Relaxed crystal structures

Sr2GeAs4 (I-42d), relaxed in r2SCAN+rVV10:
{"group": "I-42d", "cell": {"a": 10.233, "c": 7.271}, "sites": [["Sr", "8d", 0.3657, 0.25, 0.125], ["Ge", "4a", 0, 0, 0], ["As", "16e", 0.066, 0.1553, 0.2256]]}

Ba2GeAs4 (I-42d), relaxed in r2SCAN+rVV10:
{"group": "I-42d", "cell": {"a": 10.405, "c": 7.594}, "sites": [["Ba", "8d", 0.3778, 0.25, 0.125], ["Ge", "4a", 0, 0, 0], ["As", "16e", 0.0707, 0.1532, 0.2151]]}

Sr4PtBi2 (I-42d), relaxed in r2SCAN+rVV10:
{"group": "I-42d", "cell": {"a": 9.795, "c": 9.912}, "sites": [["Sr", "16e", 0.9295, 0.1863, 0.3], ["Bi", "8d", 0.6273, 0.25, 0.125], ["Pt", "4a", 0, 0, 0]]}

Sr4PtAs2 (I-42d), relaxed in r2SCAN+rVV10:
{"group": "I-42d", "cell": {"a": 9.347, "c": 9.314}, "sites": [["Sr", "16e", 0.9292, 0.1811, 0.3076], ["As", "8d", 0.6317, 0.25, 0.125], ["Pt", "4a", 0, 0, 0]]}

BaSrBiI (R3m), relaxed in r2SCAN+rVV10:
{"group": "R3m", "cell": {"a": 4.996, "c": 23.953}, "sites": [["Sr", "3a", 0, 0, 0.2647], ["Ba", "3a", 0, 0, 0.7442], ["Bi", "3a", 0, 0, -0.0001], ["I", "3a", 0, 0, 0.5078]]}

Sr2BiBr (R-3m), relaxed in r2SCAN+rVV10:
{"group": "R-3m", "cell": {"a": 4.84, "c": 21.862}, "sites": [["Sr", "6c", 0, 0, 0.2555], ["Bi", "3a", 0, 0, 0], ["Br", "3b", 0, 0, 0.5]]}

Sr2BiI (Fd-3m), relaxed in r2SCAN+rVV10:
{"group": "Fd-3m", "origin": 2, "cell": {"a": 13.723}, "sites": [["Sr", "32e", 0.2385, 0.2385, 0.2385], ["Bi", "16c", 0, 0, 0], ["I", "16d", 0.5, 0.5, 0.5]]}

Sr3SnI2 (C2/c), relaxed in r2SCAN+rVV10:
{"group": "C2/c", "cell": {"a": 8.494, "b": 14.283, "c": 8.32, "beta": 109.94}, "sites": [["Sn", "4e", 0, 0.0956, 0.25], ["I", "4e", 0, 0.4217, 0.25], ["I", "4e", 0, 0.7371, 0.25], ["Sr", "4d", 0.25, 0.25, 0.5], ["Sr", "8f", 0.2891, 0.5721, 0.5049]]}

Sr3SnI2 (Fddd), relaxed in r2SCAN+rVV10:
{"group": "Fddd", "origin": 2, "cell": {"a": 9.712, "b": 13.705, "c": 29.036}, "sites": [["Sn", "16g", 0.125, 0.125, 0.709], ["I", "16g", 0.125, 0.125, 0.0484], ["I", "16g", 0.125, 0.125, 0.8807], ["Sr", "16e", 0.8395, 0.125, 0.125], ["Sr", "32h", 0.6391, 0.3585, 0.0354]]}
